Relaxed structures from a DFT study of an O vacancy near the interface of GeO2 on Ge(001)

They can include metastable forms and reference structures, such as a clean host or a free molecule. Learned potentials proposed many of the starting structures, and made any amorphous part.

A periodic cell (Ge248H12O125, charge -1, net moment 1 μB), relaxed in HSE06:
385
Lattice="11.3532 11.3532 0 -11.3532 11.3532 0 0.4811 -0.3806 28.5721" pbc="T T T"
H 4.374 9.229 0.077
H -6.996 9.324 0.098
O -6.313 16.159 0.139
O 5.014 16.201 0.145
O 5.855 11.841 0.582
O -5.544 11.925 0.568
O -2.778 8.245 0.832
O -2.762 19.59 0.834
O -8.195 14.184 0.855
O 3.174 14.181 0.856
H -0.182 5.44 1.051
H -0.177 16.818 1.056
Ge 2.017 7.424 1.298
Ge -1.597 9.485 1.345
Ge -4.14 12.74 1.302
Ge 7.218 12.7 1.319
Ge 2.047 18.785 1.294
Ge -1.573 20.823 1.333
Ge 1.964 13.012 1.43
Ge -1.162 4.367 1.534
Ge -7.485 9.171 1.521
Ge 3.866 9.152 1.499
Ge -9.377 12.999 1.455
Ge -7.068 15.381 1.526
Ge 4.278 15.391 1.532
Ge -1.166 15.736 1.496
Ge -3.902 18.457 1.637
Ge -3.901 7.118 1.673
Ge 0.192 8.391 2.675
Ge -8.295 11.178 2.732
Ge -2.755 11.213 2.662
Ge 3.049 11.174 2.695
Ge 8.621 11.191 2.666
Ge 0.169 14.12 2.735
Ge 0.213 19.737 2.672
Ge 0.177 2.745 2.758
Ge 2.94 5.637 2.757
Ge -5.442 14.132 2.842
Ge 5.91 14.125 2.829
Ge 2.942 17.003 2.768
Ge 5.743 8.347 2.863
Ge -5.611 8.364 2.883
Ge -2.613 5.587 3.032
Ge -2.613 16.938 3.011
Ge 1.525 9.88 4.148
Ge -1.273 12.627 4.083
Ge 10.078 12.613 4.098
Ge 1.548 4.193 4.193
Ge -9.833 9.878 4.16
Ge -4.162 9.875 4.181
Ge 7.189 9.86 4.17
Ge -6.858 12.606 4.174
Ge 4.486 12.598 4.155
Ge 1.545 15.548 4.187
Ge -4.097 4.153 4.315
Ge 4.401 6.906 4.281
Ge -1.14 7.036 4.275
Ge -4.091 15.519 4.314
Ge 4.405 18.261 4.291
Ge -1.142 18.386 4.261
Ge -8.332 14.08 5.539
Ge 3.018 14.078 5.528
Ge -2.639 2.686 5.608
Ge -8.39 8.422 5.59
Ge 2.962 8.422 5.582
Ge -2.676 8.459 5.574
Ge 0.113 11.259 5.59
Ge -2.638 14.043 5.603
Ge -2.675 19.806 5.567
Ge 0.115 22.608 5.604
Ge 0.203 5.579 5.692
Ge 5.853 11.249 5.662
Ge -5.498 11.254 5.679
Ge -5.537 16.895 5.713
Ge 0.199 16.933 5.686
Ge 5.82 16.894 5.716
Ge -1.247 4.135 7.036
Ge -4.079 7.023 7.012
Ge -6.952 9.818 7.027
Ge 4.402 9.818 7.02
Ge -1.286 9.85 7.041
Ge -9.782 12.688 6.971
Ge 1.57 12.688 6.964
Ge -1.248 15.489 7.035
Ge -4.081 18.377 7.009
Ge -1.292 21.198 7.043
Ge 1.609 7.005 7.076
Ge -4.061 12.666 7.062
Ge 7.286 12.659 7.057
Ge -6.957 15.457 7.067
Ge 4.394 15.453 7.061
Ge 1.605 18.355 7.075
Ge 0.184 2.729 8.449
Ge -2.68 5.583 8.416
Ge -5.508 8.414 8.448
Ge 0.142 8.413 8.448
Ge 5.844 8.414 8.445
Ge -8.377 11.264 8.403
Ge 2.976 11.263 8.396
Ge 0.183 14.082 8.446
Ge -2.683 16.936 8.414
Ge 0.139 19.763 8.449
Ge 3.01 5.563 8.488
Ge -2.673 11.253 8.502
Ge 8.677 11.25 8.501
Ge -5.506 14.067 8.467
Ge 5.845 14.065 8.463
Ge 3.008 16.913 8.485
Ge -4.095 4.179 9.836
Ge -9.772 9.838 9.828
Ge 1.584 9.838 9.828
Ge -6.961 12.655 9.847
Ge 4.39 12.654 9.845
Ge -4.095 15.535 9.839
Ge -1.228 1.319 9.886
Ge 1.579 4.141 9.898
Ge -6.906 6.986 9.879
Ge -1.279 6.983 9.863
Ge 4.449 6.988 9.881
Ge -4.113 9.83 9.898
Ge 7.237 9.829 9.898
Ge -1.227 12.674 9.888
Ge 1.577 15.493 9.896
Ge -1.282 18.335 9.863
Ge -2.656 2.79 11.245
Ge -2.657 14.145 11.248
Ge 0.193 -0.129 11.282
Ge 3.016 2.718 11.312
Ge -5.508 5.552 11.297
Ge 0.14 5.57 11.284
Ge 5.845 5.553 11.302
Ge -8.34 8.441 11.255
Ge -2.69 8.396 11.306
Ge 3.014 8.44 11.256
Ge 8.662 8.395 11.305
Ge -5.578 11.244 11.284
Ge 0.195 11.225 11.281
Ge 5.773 11.243 11.284
Ge 3.015 14.07 11.31
Ge 0.139 16.923 11.283
Ge 1.589 7.009 12.633
Ge -4.153 12.749 12.575
Ge 7.203 12.747 12.571
Ge 1.588 18.364 12.63
Ge 1.624 1.254 12.72
Ge -1.255 4.162 12.738
Ge 4.423 4.152 12.739
Ge -4.121 6.973 12.724
Ge 7.232 6.975 12.728
Ge -1.22 9.806 12.688
Ge 10.131 9.805 12.69
Ge 1.622 12.608 12.72
Ge -1.257 15.518 12.741
Ge 4.423 15.506 12.735
Ge -6.979 9.842 12.761
Ge 4.375 9.839 12.762
Ge -2.726 11.324 13.888
Ge 8.623 11.319 13.891
Ge 0.212 2.687 14.082
Ge 2.961 5.607 14.087
Ge -5.581 8.374 14.14
Ge 0.235 8.381 14.126
Ge 5.773 8.373 14.145
Ge 0.212 14.043 14.082
Ge -5.503 14.071 14.148
Ge 5.854 14.071 14.137
Ge 2.963 16.964 14.082
Ge 0.234 19.735 14.126
Ge -2.682 5.6 14.156
Ge -2.684 16.955 14.16
Ge -8.365 11.239 14.279
Ge 2.986 11.237 14.275
Ge -4.053 9.87 15.301
Ge 7.297 9.87 15.313
Ge -1.298 12.616 15.376
Ge 10.057 12.611 15.374
Ge 1.613 4.126 15.488
Ge -1.184 6.968 15.55
Ge 1.613 15.487 15.481
Ge -4.1 4.165 15.557
Ge 4.263 7.032 15.614
Ge 4.515 12.624 15.635
Ge -4.101 15.521 15.563
Ge -1.184 18.326 15.551
Ge 4.263 18.391 15.612
Ge 1.547 9.776 15.722
Ge -6.841 12.624 15.652
Ge 1.547 21.133 15.72
Ge -2.197 8.951 16.554
Ge 9.157 8.953 16.562
Ge -0.472 10.776 16.719
Ge 10.884 10.777 16.725
Ge -2.419 2.885 16.79
Ge -2.415 14.247 16.796
Ge 3.32 3.044 16.917
Ge -0.017 5.268 16.886
Ge 5.63 5.462 16.872
Ge -5.329 11.138 16.896
Ge 6.01 11.14 16.9
Ge 3.329 14.401 16.888
Ge -0.012 16.63 16.886
Ge 5.635 16.82 16.863
O -1.269 4.1 17.305
Ge 2.941 8.399 17.279
O -1.261 15.46 17.307
Ge 2.94 19.759 17.281
O 4.485 4.256 17.5
O 4.487 15.613 17.483
H -4.431 11.986 17.797
H 6.904 11.991 17.8
H 0.584 5.63 18.224
O -4.964 6.42 18.158
O 6.387 6.426 18.155
O -2.936 8.804 18.164
O 8.424 8.8 18.171
H 0.591 17.001 18.22
O -2.9 13.534 18.342
O 8.447 13.507 18.328
O 2.517 2.474 18.384
Ge -6.65 9.726 18.383
Ge 4.688 9.733 18.39
O -0.542 11.486 18.352
O 10.833 11.49 18.358
O 2.548 13.812 18.355
O 2.088 7.415 18.558
O 2.085 18.79 18.561
O -0.678 7.471 19.322
O -7.375 11.079 19.257
O 3.943 11.065 19.274
O -0.669 18.841 19.343
O -5.826 8.729 19.598
O 5.529 8.738 19.59
O -4.596 15.282 19.58
O 6.75 15.258 19.56
Ge -4.992 7.206 19.721
Ge 6.356 7.212 19.719
Ge -2.153 8.374 19.656
O 1.096 9.696 19.654
Ge -2.153 19.73 19.67
O 1.103 21.064 19.701
Ge 0.953 7.967 19.785
Ge -3.099 14.391 19.842
Ge 8.236 14.352 19.832
Ge 0.965 19.329 19.812
Ge -0.268 10.761 19.906
Ge 11.081 10.767 19.918
Ge 2.609 14.319 20.02
Ge 2.607 2.948 20.06
O -1.713 3.954 20.183
O -1.704 15.351 20.207
O 3.857 4.133 20.273
O 3.859 15.503 20.257
O -3.394 7.442 20.423
O 7.953 7.442 20.422
O 1.108 15.103 20.377
O 1.121 3.736 20.478
O -1.631 9.818 20.495
O 9.708 9.834 20.494
Ge -5.85 15.771 20.715
Ge 5.508 15.759 20.701
O -5.728 6.132 20.895
O 5.589 6.147 20.881
Ge -7.363 11.581 20.914
Ge 3.943 11.594 20.924
O 0.149 0.686 20.989
O 0.185 12.019 20.973
O 2.849 12.934 21.032
O -8.481 12.9 21.053
O -3.322 13.283 21.164
O 8.004 13.252 21.159
Ge -0.396 3.86 21.317
O -5.751 12.085 21.333
O 5.564 12.081 21.333
Ge -0.356 15.225 21.308
O 1.215 7.547 21.455
O 1.261 18.88 21.46
O -7.809 10.224 21.893
O 3.436 10.285 21.933
O -0.47 5.391 22.098
Ge -4.782 13.293 22.121
Ge 6.545 13.273 22.126
O -5.481 14.894 22.177
O 5.892 14.897 22.167
O -0.383 16.712 22.151
O -0.664 2.706 22.585
O -5.652 8.396 22.586
O 5.546 8.431 22.553
O -0.584 14.052 22.565
Ge -0.109 1.059 22.672
Ge -0.033 12.407 22.66
Ge 0.386 6.724 22.77
Ge 0.429 18.088 22.809
Ge -6.898 9.496 23.182
Ge 4.344 9.525 23.208
O -1.224 11.322 23.269
O 10.091 11.297 23.285
O -0.955 7.55 23.577
O 3.525 14.09 23.629
O -3.791 17.782 23.554
O -0.904 18.851 23.627
O 1.307 0.984 23.686
O 3.409 2.851 23.652
O -3.658 6.402 23.722
Ge 6.018 7.171 23.707
O 1.373 12.287 23.671
O -4.369 12.907 23.75
Ge -5.236 7.169 23.786
O 6.949 12.882 23.754
O 4.546 6.163 23.918
O 1.632 6.292 23.905
O 1.752 17.625 23.869
H 3.853 3.63 24
H 3.955 14.884 23.96
O 4.68 17.505 23.99
O -8.086 8.64 24.116
O 3.138 8.667 24.13
O -6.272 10.826 24.12
O 5.009 10.829 24.156
Ge 2.1 2.233 24.61
Ge -2.127 6.72 24.604
Ge 3.116 6.976 24.557
O -3.39 10.403 24.635
O 7.899 10.361 24.608
Ge 2.197 13.525 24.607
Ge -2.17 17.819 24.555
Ge 3.197 18.309 24.571
Ge -4.762 11.477 24.652
Ge 6.54 11.453 24.659
O 0.982 3.532 24.904
Ge 9.513 11.013 24.916
Ge -1.782 11.093 24.91
O 1.138 14.809 24.999
O -1.304 5.263 25.112
O 5.924 8.19 25.148
O -5.299 8.241 25.176
O 10.453 9.738 25.618
O -0.858 9.801 25.611
H -1.782 12.363 25.737
H 9.497 12.274 25.757
Ge -0.07 15.77 25.906
O -2.697 18.924 25.917
Ge -0.125 4.309 25.983
O -2.623 7.631 26.023
O 2.936 12.712 25.967
O -8.577 12.856 26.041
O 3.017 6.733 26.287
O -4.941 12.031 26.297
O 6.399 11.994 26.313
O 3.108 18.139 26.305
Ge 7.055 7.959 26.445
Ge -4.255 8.021 26.536
O -9.676 10.183 26.491
O 1.727 10.11 26.57
O -0.993 3.018 26.791
O -0.926 14.389 26.77
Ge 0.168 9.441 26.943
Ge 0.172 20.759 26.919
O 0.399 7.721 27.015
O 0.484 19.059 27.034
Ge 2.693 11.447 27.101
Ge -8.707 11.483 27.088
O 0.836 5.099 27.218
O -4.945 6.619 27.297
O 6.347 6.586 27.27
O 1.016 16.387 27.28
Ge 1.702 6.622 27.449
O 6.879 9.391 27.45
O -4.452 9.462 27.497
O -7.156 10.767 27.459
Ge 1.779 17.935 27.456
O 4.213 10.724 27.562
Ge -5.421 10.938 27.555
Ge 5.952 10.875 27.562
O -3.221 15.712 27.637
O -3.238 4.355 27.687
Ge -1.996 3.231 28.218
Ge -1.955 14.595 28.151
Ge -4.399 16.764 28.401
O -0.522 21.265 28.449
Ge -4.405 5.423 28.452
O -0.547 9.934 28.463
O -9.552 11.988 28.529
O 1.803 12.024 28.49
O -2.724 13.043 28.547
O 8.618 13.02 28.553

A periodic cell (Ge248H12O125, charge -2), relaxed in HSE06:
385
Lattice="11.3532 11.3532 0 -11.3532 11.3532 0 0.4811 -0.3806 28.5721" pbc="T T T"
O -3.191 13.423 0.015
H 4.435 9.075 0.076
H -6.962 9.346 0.143
O -6.268 16.122 0.146
O 5.004 16.234 0.138
O 6.007 11.683 0.586
O -5.575 11.961 0.589
O -2.749 19.597 0.848
O -2.808 8.231 0.863
O -8.19 14.183 0.862
O 3.209 14.184 0.858
H -0.176 5.443 1.078
H -0.166 16.844 1.095
Ge 1.992 7.421 1.298
Ge 7.264 12.671 1.326
Ge -4.153 12.755 1.316
Ge 2.079 18.8 1.312
Ge -1.556 20.826 1.329
Ge -1.639 9.486 1.353
Ge 1.967 13.022 1.359
Ge -1.156 4.363 1.541
Ge 3.875 9.117 1.48
Ge -9.366 12.998 1.468
Ge -7.056 15.379 1.527
Ge 4.29 15.41 1.529
Ge -1.161 15.752 1.489
Ge -7.469 9.182 1.559
Ge -3.901 18.446 1.599
Ge -3.922 7.103 1.705
Ge 3.046 11.168 2.636
Ge 2.941 5.638 2.75
Ge 0.178 8.401 2.67
Ge -2.772 11.222 2.675
Ge 8.659 11.187 2.693
Ge 0.179 14.125 2.704
Ge 0.231 19.741 2.673
Ge 0.187 2.745 2.771
Ge -8.283 11.187 2.757
Ge 5.921 14.112 2.803
Ge 2.955 17.012 2.782
Ge 5.755 8.33 2.856
Ge -5.608 8.366 2.921
Ge -5.442 14.141 2.865
Ge -2.613 5.573 3.042
Ge -2.617 16.942 3.002
Ge 1.532 9.888 4.127
Ge -1.26 12.634 4.07
Ge 4.481 12.589 4.122
Ge 10.1 12.613 4.123
Ge 1.561 4.196 4.198
Ge -9.828 9.882 4.172
Ge -4.153 9.876 4.205
Ge 7.199 9.85 4.165
Ge -6.85 12.614 4.194
Ge 1.554 15.539 4.176
Ge -4.094 4.132 4.314
Ge 4.408 6.902 4.279
Ge -1.141 7.038 4.273
Ge -4.083 15.53 4.322
Ge 4.41 18.256 4.316
Ge -1.142 18.391 4.251
Ge 3.029 14.073 5.517
Ge -2.63 2.683 5.619
Ge -8.386 8.424 5.603
Ge 2.968 8.426 5.57
Ge -2.666 8.458 5.586
Ge 5.853 11.249 5.642
Ge -11.22 11.257 5.627
Ge 0.124 11.264 5.578
Ge -2.626 14.048 5.599
Ge -8.323 14.086 5.553
Ge -2.665 19.807 5.571
Ge 0.211 5.585 5.69
Ge -5.493 11.258 5.695
Ge -5.533 16.897 5.721
Ge 0.203 16.931 5.672
Ge 5.835 16.884 5.723
Ge -1.237 4.141 7.04
Ge -4.068 7.02 7.019
Ge -6.946 9.821 7.039
Ge 4.407 9.822 7.012
Ge -1.27 9.856 7.041
Ge -9.766 12.694 6.986
Ge 1.579 12.69 6.96
Ge -1.24 15.494 7.033
Ge -4.074 18.38 7.011
Ge 1.618 7.012 7.073
Ge -4.048 12.673 7.066
Ge 7.286 12.653 7.054
Ge 4.401 15.446 7.061
Ge -6.948 15.461 7.078
Ge 1.604 18.352 7.075
Ge -1.285 21.197 7.051
Ge -2.667 5.588 8.425
Ge 5.85 8.419 8.443
Ge -8.365 11.268 8.418
Ge 2.983 11.265 8.394
Ge 0.193 14.086 8.444
Ge -2.675 16.939 8.417
Ge 0.198 2.738 8.453
Ge 3.018 5.569 8.491
Ge -5.497 8.415 8.452
Ge 0.154 8.419 8.451
Ge -2.66 11.257 8.502
Ge 8.681 11.25 8.503
Ge -5.494 14.072 8.475
Ge 5.852 14.062 8.466
Ge 3.015 16.913 8.482
Ge 0.144 19.762 8.456
Ge -4.085 4.18 9.837
Ge -9.766 9.839 9.834
Ge 1.596 9.842 9.832
Ge 4.395 12.655 9.848
Ge -4.085 15.54 9.848
Ge -1.215 1.322 9.879
Ge 1.59 4.15 9.906
Ge -6.898 6.989 9.876
Ge -1.268 6.993 9.87
Ge 4.457 6.992 9.883
Ge -4.101 9.835 9.901
Ge 7.243 9.828 9.902
Ge -6.948 12.661 9.859
Ge -1.217 12.679 9.889
Ge 1.585 15.497 9.898
Ge -1.278 18.336 9.871
Ge -2.635 2.793 11.238
Ge 0.199 -0.122 11.286
Ge 3.027 2.724 11.322
Ge -5.497 5.559 11.294
Ge 0.152 5.581 11.29
Ge 5.854 5.56 11.308
Ge -8.329 8.445 11.256
Ge -2.677 8.409 11.315
Ge 3.024 8.441 11.261
Ge 8.667 8.398 11.316
Ge -5.562 11.25 11.292
Ge 0.205 11.231 11.284
Ge 5.778 11.242 11.284
Ge -2.646 14.149 11.254
Ge 3.022 14.076 11.313
Ge 0.147 16.926 11.291
Ge 1.597 7.018 12.645
Ge 7.227 12.742 12.552
Ge -4.138 12.754 12.587
Ge 1.599 18.372 12.632
Ge 1.631 1.26 12.728
Ge -1.244 4.169 12.737
Ge -4.113 6.983 12.725
Ge 7.237 6.979 12.742
Ge -1.207 9.82 12.704
Ge 10.137 9.815 12.696
Ge 1.627 12.615 12.723
Ge 4.434 15.516 12.732
Ge 4.436 4.158 12.75
Ge 4.384 9.835 12.767
Ge -6.971 9.85 12.763
Ge -1.247 15.519 12.751
Ge -2.707 11.342 13.912
Ge 8.621 11.318 13.903
Ge 0.215 2.694 14.088
Ge 2.967 5.609 14.097
Ge -5.574 8.384 14.141
Ge 0.246 8.393 14.143
Ge 0.217 14.043 14.098
Ge 5.892 14.08 14.102
Ge 2.972 16.973 14.084
Ge 0.252 19.753 14.126
Ge -2.671 5.608 14.151
Ge 5.779 8.377 14.165
Ge -5.486 14.079 14.159
Ge -2.672 16.958 14.171
Ge -8.356 11.245 14.289
Ge 2.992 11.238 14.268
Ge -4.042 9.876 15.305
Ge 7.305 9.869 15.342
Ge -1.286 12.629 15.423
Ge 10.049 12.627 15.376
Ge 1.619 4.128 15.498
Ge -4.086 4.173 15.547
Ge 1.627 15.489 15.485
Ge -1.163 18.338 15.541
Ge -1.179 6.971 15.556
Ge 4.262 7.031 15.63
Ge 4.56 12.623 15.572
Ge -4.081 15.521 15.583
Ge 4.263 18.411 15.612
Ge 1.556 9.794 15.742
Ge -6.829 12.634 15.661
Ge 1.551 21.149 15.74
Ge -2.201 8.944 16.568
Ge 9.182 8.954 16.576
Ge 10.882 10.805 16.732
Ge -2.42 2.899 16.808
Ge -0.478 10.767 16.753
Ge 3.39 14.384 16.815
Ge 5.639 16.83 16.837
Ge 3.326 3.05 16.933
Ge -0.013 5.272 16.896
Ge 5.642 5.463 16.877
Ge -5.305 11.156 16.901
Ge 6.004 11.156 16.907
Ge -2.385 14.28 16.852
Ge 0.02 16.662 16.886
O -1.256 4.1 17.33
Ge 2.946 8.413 17.297
O -1.245 15.519 17.335
Ge 2.953 19.78 17.301
O 4.492 4.262 17.512
O 4.491 15.627 17.461
H -4.398 12.014 17.787
H 6.898 12.019 17.797
O -4.956 6.429 18.127
O 6.43 6.428 18.135
H 0.592 5.66 18.226
O -2.955 8.8 18.172
O 8.48 8.756 18.187
H 0.644 17.075 18.197
O 10.771 11.561 18.345
O 8.401 13.534 18.335
O 2.746 13.622 18.258
O 2.511 2.484 18.395
Ge 4.698 9.736 18.404
Ge -6.63 9.752 18.389
O -0.602 11.446 18.391
O -2.833 13.605 18.423
O 2.051 7.487 18.587
O 2.147 18.809 18.607
O -0.703 7.497 19.344
O 3.886 10.985 19.326
O -7.331 11.114 19.266
O -0.606 18.827 19.403
O 6.668 15.254 19.549
O 1.083 21.113 19.497
O -5.818 8.733 19.592
O 5.605 8.755 19.557
O -4.618 15.298 19.597
Ge -5.033 7.182 19.704
Ge 6.393 7.211 19.705
Ge -2.203 8.359 19.677
Ge -2.102 19.703 19.699
Ge 0.919 8.007 19.829
O 1.027 9.742 19.804
Ge 8.159 14.361 19.849
Ge 1.018 19.397 19.839
Ge 11.08 10.793 19.877
Ge 2.554 14.208 19.885
Ge -3.086 14.489 19.904
O 0.908 14.739 19.928
Ge -0.373 10.776 19.98
Ge 2.588 2.953 20.075
O -1.775 3.946 20.205
O 3.726 15.456 20.24
O 3.822 4.156 20.283
O -1.771 15.546 20.324
O -3.434 7.388 20.416
O 7.983 7.418 20.424
O 1.075 3.701 20.48
O -1.729 9.802 20.544
O 9.732 9.843 20.479
Ge 5.386 15.737 20.662
Ge -5.88 15.79 20.724
O -5.853 6.115 20.823
O 5.54 6.171 20.826
Ge -7.312 11.616 20.925
O 0.196 0.66 20.988
Ge 3.865 11.569 20.959
O -0.046 12.09 21.014
O 2.745 12.89 20.99
O -8.453 12.916 21.068
Ge -0.239 15.287 21.131
O 7.909 13.266 21.17
O -3.283 13.379 21.229
Ge -0.444 3.829 21.325
O -5.7 12.136 21.325
O 5.486 12.089 21.323
O 1.192 7.496 21.471
O 1.304 19.24 21.537
O 0.455 16.772 21.596
O -7.75 10.25 21.892
O 3.314 10.324 22.014
O -0.511 5.351 22.124
Ge 6.447 13.279 22.142
O 5.788 14.905 22.144
Ge -4.762 13.342 22.159
O -5.518 14.918 22.189
O 5.338 8.388 22.488
O -0.404 14.282 22.547
O -0.71 2.651 22.57
O -5.627 8.389 22.6
Ge -0.097 1.023 22.67
Ge -0.106 12.57 22.69
Ge 0.507 18.127 22.697
Ge 0.319 6.709 22.777
Ge -6.853 9.52 23.189
Ge 4.246 9.515 23.244
O 10.135 11.23 23.279
O -4.034 17.673 23.332
O -1.013 18.594 23.309
O -1.375 11.65 23.405
O -1.028 7.559 23.543
Ge 5.842 7.102 23.598
O 1.313 12.287 23.627
O 1.321 0.989 23.681
O 3.405 2.879 23.693
O 3.695 13.791 23.658
O -3.683 6.388 23.789
Ge -5.243 7.186 23.835
O -4.348 12.948 23.785
O 6.897 12.888 23.759
O 4.351 6.124 23.863
H 3.998 14.675 23.881
O 1.761 17.721 23.874
H 3.762 3.727 23.98
O 1.5 6.316 23.985
O 4.674 17.54 24.036
O 5.045 10.778 24.121
O -6.194 10.855 24.092
O -8.033 8.703 24.161
O 3.038 8.691 24.201
Ge -2.362 17.52 24.338
Ge 2.084 2.246 24.62
Ge -2.147 6.744 24.633
Ge 3.009 6.988 24.588
O 7.902 10.346 24.565
Ge 3.195 18.368 24.602
Ge 6.542 11.432 24.651
Ge -4.714 11.513 24.692
Ge 2.353 13.265 24.65
O -3.327 10.455 24.779
O 0.936 3.529 24.877
Ge 9.535 10.922 24.9
O 5.794 8.089 25.074
Ge -1.731 11.19 25.054
O -1.326 5.291 25.152
O -5.278 8.293 25.198
O -0.613 9.928 25.542
O 1.645 14.513 25.543
O -0.912 20.968 25.595
O 3.045 12.048 25.697
O -2.8 18.805 25.67
H 9.553 12.172 25.762
Ge 0.203 15.618 25.889
Ge -0.144 4.306 25.984
O -2.595 7.731 26.021
H -1.742 12.345 26.028
O -8.62 12.867 26.063
O 2.947 6.733 26.317
Ge 7.015 7.856 26.296
O 6.397 11.93 26.321
O -4.98 12.069 26.325
O 3.11 18.213 26.335
O -9.725 10.204 26.482
Ge -4.234 8.074 26.558
O -1.019 3.009 26.778
O -0.813 14.286 26.837
Ge 0.155 20.724 26.927
O 0.245 7.612 27.033
Ge 0.144 9.351 26.983
O 1.838 9.749 27
Ge -8.738 11.482 27.096
O 0.837 5.039 27.238
O 6.331 6.511 27.206
Ge 2.752 11.222 27.155
O 0.495 19.047 27.152
O -4.892 6.64 27.287
O 6.883 9.279 27.339
O 1.121 16.354 27.425
Ge 1.63 6.602 27.469
O -4.463 9.497 27.538
O -7.182 10.768 27.465
Ge 1.81 17.916 27.501
Ge 6.019 10.775 27.564
Ge -5.449 10.967 27.576
O -3.177 15.677 27.616
O -3.236 4.357 27.714
O 4.289 10.68 27.763
Ge -1.896 14.57 28.131
Ge -1.99 3.228 28.222
Ge -4.367 16.734 28.346
O -0.692 9.903 28.419
O 1.853 12.1 28.373
O -0.561 21.283 28.433
Ge -4.402 5.438 28.458
O -9.559 11.974 28.556
O 8.636 13.015 28.556
